Relaxed structures from a DFT study of the reaction N2H4* + O* → NH2NH* + OH* on Ru(0001) precovered with 9.8 O per nm²

They can include metastable forms and reference structures, such as a clean host or a free molecule. Learned potentials proposed many of the starting structures, and made any amorphous part.

A slab (O10Ru64), relaxed in rev-vdW-DF2 with the first 32 atoms held:
74
Lattice="10.8425 0 0 -5.4212 9.3898 0 0 0 22.5" pbc="T T F"
Ru 0 1.565 6
Ru 2.711 1.565 6
Ru 5.421 1.565 6
Ru 8.132 1.565 6
Ru -1.355 3.912 6
Ru 1.355 3.912 6
Ru 4.066 3.912 6
Ru 6.777 3.912 6
Ru -2.711 6.26 6
Ru 0 6.26 6
Ru 2.711 6.26 6
Ru 5.421 6.26 6
Ru -4.066 8.607 6
Ru -1.355 8.607 6
Ru 1.355 8.607 6
Ru 4.066 8.607 6
Ru 1.355 0.783 8.138
Ru 4.066 0.783 8.138
Ru 6.777 0.783 8.138
Ru 9.487 0.783 8.138
Ru 0 3.13 8.138
Ru 2.711 3.13 8.138
Ru 5.421 3.13 8.138
Ru 8.132 3.13 8.138
Ru -1.355 5.477 8.138
Ru 1.355 5.477 8.138
Ru 4.066 5.477 8.138
Ru 6.777 5.477 8.138
Ru -2.711 7.825 8.138
Ru 0 7.825 8.138
Ru 2.711 7.825 8.138
Ru 5.421 7.825 8.138
Ru 1.353 3.921 10.247
Ru 6.758 3.928 10.243
Ru 0 1.577 10.259
Ru 2.711 1.574 10.264
Ru 5.421 1.578 10.251
Ru 8.122 1.563 10.292
Ru -1.344 3.906 10.254
Ru 4.069 3.908 10.294
Ru 0.015 6.25 10.285
Ru -2.73 6.259 10.282
Ru 2.702 6.267 10.262
Ru 5.438 6.266 10.28
Ru -4.07 8.599 10.278
Ru -1.371 8.61 10.258
Ru 1.373 8.6 10.264
Ru 4.059 8.583 10.271
Ru 2.674 3.1 12.314
Ru 1.388 0.826 12.359
Ru 4.034 0.837 12.419
Ru 6.772 0.775 12.433
Ru 9.489 0.885 12.425
Ru -0.05 3.111 12.388
Ru 5.399 3.133 12.417
Ru 8.221 3.077 12.426
Ru 1.275 5.402 12.381
Ru 4.075 5.426 12.421
Ru -1.282 5.468 12.373
Ru 0.007 7.807 12.412
Ru 6.77 5.453 12.486
Ru -2.703 7.842 12.468
Ru 2.685 7.832 12.471
Ru 5.418 7.843 12.497
O 6.822 3.833 13.634
O 2.619 6.096 13.614
O -2.576 6.187 13.641
O -1.339 8.634 13.633
O 5.38 1.607 13.655
O 5.381 6.212 13.706
O 1.327 8.599 13.676
O 4.055 8.71 13.65
O -4.053 8.763 13.667
O -1.289 2.39 13.804
